Relaxed surfaces of NiPdGe2 (Pmc21)

Miller indices refer to the conventional cell with roughly a = 3.6 Å, b = 6.1 Å, c = 5.6 Å. A slab's termination, or an adsorbate's site, needn't be the most stable one. Unless it was free, the lattice is the bulk crystal's, which may come from another functional.

A (110) slab (12 Ge, 6 Ni and 6 Pd atoms), relaxed in RPBE:
24
Lattice="5.677 0 0 0 7.1155 0 0 0 22.5958" pbc="T T F"
Ge 4.642 3.252 7.302
Ge 3.816 7.042 7.332
Pd 2.834 4.79 8.152
Ni 5.587 1.237 8.311
Pd 5.604 5.538 8.425
Ni 2.916 1.934 8.452
Ge 1.042 3.289 9.06
Ge 1.752 7.067 9.212
Ge 4.491 1.684 10.331
Ge 3.861 5.45 10.369
Ni 5.66 6.835 11.12
Pd 2.756 3.244 11.176
Pd 5.594 3.872 11.42
Ni 2.821 0.28 11.476
Ge 1.022 1.666 12.227
Ge 1.653 5.432 12.265
Ge 4.59 0.048 13.384
Ge 3.88 3.826 13.536
Ni 0.077 5.182 14.143
Pd 2.765 1.577 14.17
Ni 2.749 5.878 14.285
Pd 5.672 2.326 14.444
Ge 0.978 0.074 15.264
Ge 1.803 3.863 15.294

A (110) slab with H2O added as an adsorbate (12 Ge, 2 H, 6 Ni, 1 O and 6 Pd atoms), relaxed in RPBE with the first 14 atoms held:
27
Lattice="5.677 0 0 0 7.1155 0 0 0 22.5958" pbc="T T F"
Ge 4.642 3.252 6.052
Ge 3.816 7.042 6.082
Pd 2.834 4.79 6.902
Ni 5.587 1.237 7.061
Ni 2.916 1.934 7.202
Pd 5.604 5.538 7.175
Ge 1.042 3.289 7.81
Ge 1.752 7.067 7.962
Ge 4.491 1.684 9.081
Ge 3.861 5.45 9.119
Pd 2.756 3.244 9.926
Ni 5.66 6.835 9.87
Ni 2.821 0.28 10.226
Pd 5.594 3.872 10.17
Ge 1.022 1.671 10.982
Ge 1.657 5.427 11.019
Ge 4.589 0.046 12.139
Ge 3.879 3.82 12.287
Pd 2.763 1.573 12.924
Ni 0.075 5.177 12.886
Ni 2.75 5.875 13.04
Pd 5.675 2.323 13.2
Ge 0.978 0.065 14.017
Ge 1.8 3.868 14.053
H 4.31 4.98 16.326
O 4.875 5.032 17.115
H 4.241 5.024 17.85

A (110) slab with NH3 added as an adsorbate (12 Ge, 3 H, 1 N, 6 Ni and 6 Pd atoms), relaxed in RPBE with the first 14 atoms held:
28
Lattice="5.677 0 0 0 7.1155 0 0 0 22.5958" pbc="T T F"
Ge 4.642 3.252 6.052
Ge 3.816 7.042 6.082
Pd 2.834 4.79 6.902
Ni 5.587 1.237 7.061
Ni 2.916 1.934 7.202
Pd 5.604 5.538 7.175
Ge 1.042 3.289 7.81
Ge 1.752 7.067 7.962
Ge 4.491 1.684 9.081
Ge 3.861 5.45 9.119
Pd 2.756 3.244 9.926
Ni 5.66 6.835 9.87
Ni 2.821 0.28 10.226
Pd 5.594 3.872 10.17
Ge 1.026 1.688 10.961
Ge 1.678 5.41 11.014
Ge 4.535 0.028 12.11
Ge 3.839 3.795 12.304
Ni 0.052 5.154 12.841
Pd 2.773 1.583 12.992
Ni 2.754 5.835 13.075
Pd 0.004 2.331 13.197
Ge 0.964 0.046 13.853
Ge 1.772 3.883 14.141
H 4.665 6.877 15.735
N 5.664 6.937 15.954
H 0.275 6.068 16.41
H 0.146 0.614 16.579

A (110) slab with NH3 added as an adsorbate (12 Ge, 3 H, 1 N, 6 Ni and 6 Pd atoms), relaxed in RPBE with the first 14 atoms held:
28
Lattice="5.677 0 0 0 7.1155 0 0 0 22.5958" pbc="T T F"
Ge 4.642 3.252 6.052
Ge 3.816 7.042 6.082
Pd 2.834 4.79 6.902
Ni 5.587 1.237 7.061
Ni 2.916 1.934 7.202
Pd 5.604 5.538 7.175
Ge 1.042 3.289 7.81
Ge 1.752 7.067 7.962
Ge 4.491 1.684 9.081
Ge 3.861 5.45 9.119
Pd 2.756 3.244 9.926
Ni 5.66 6.835 9.87
Ni 2.821 0.28 10.226
Pd 5.594 3.872 10.17
Ge 0.994 1.672 10.925
Ge 1.671 5.44 11.119
Ge 4.492 7.108 12.09
Ge 3.784 3.848 12.291
Pd 2.672 1.569 12.852
Ni 0.049 5.136 12.875
Pd 5.54 2.295 13.102
Ni 2.699 5.849 13.288
Ge 0.809 0.086 13.948
Ge 1.647 3.713 14.075
N 3.484 6.03 15.275
H 4.028 6.895 15.355
H 4.13 5.257 15.456
H 2.774 6.028 16.013

A (110) slab with NH3 added as an adsorbate (12 Ge, 3 H, 1 N, 6 Ni and 6 Pd atoms), relaxed in RPBE with the first 14 atoms held:
28
Lattice="5.677 0 0 0 7.1155 0 0 0 22.5958" pbc="T T F"
Ge 4.642 3.252 6.052
Ge 3.816 7.042 6.082
Pd 2.834 4.79 6.902
Ni 5.587 1.237 7.061
Ni 2.916 1.934 7.202
Pd 5.604 5.538 7.175
Ge 1.042 3.289 7.81
Ge 1.752 7.067 7.962
Ge 4.491 1.684 9.081
Ge 3.861 5.45 9.119
Pd 2.756 3.244 9.926
Ni 5.66 6.835 9.87
Ni 2.821 0.28 10.226
Pd 5.594 3.872 10.17
Ge 1.672 5.426 10.996
Ge 1.007 1.688 11.061
Ge 4.65 0.014 12.146
Ge 3.939 3.737 12.248
Ni 0.119 5.119 12.848
Pd 2.777 1.501 12.92
Ni 2.836 5.815 12.991
Pd 0.012 2.23 13.354
Ge 1.886 3.827 14.004
Ge 1.07 7.03 14.05
N 4.894 2.405 15.68
H 4.242 3.191 15.752
H 4.387 1.556 15.935
H 5.646 2.545 16.357
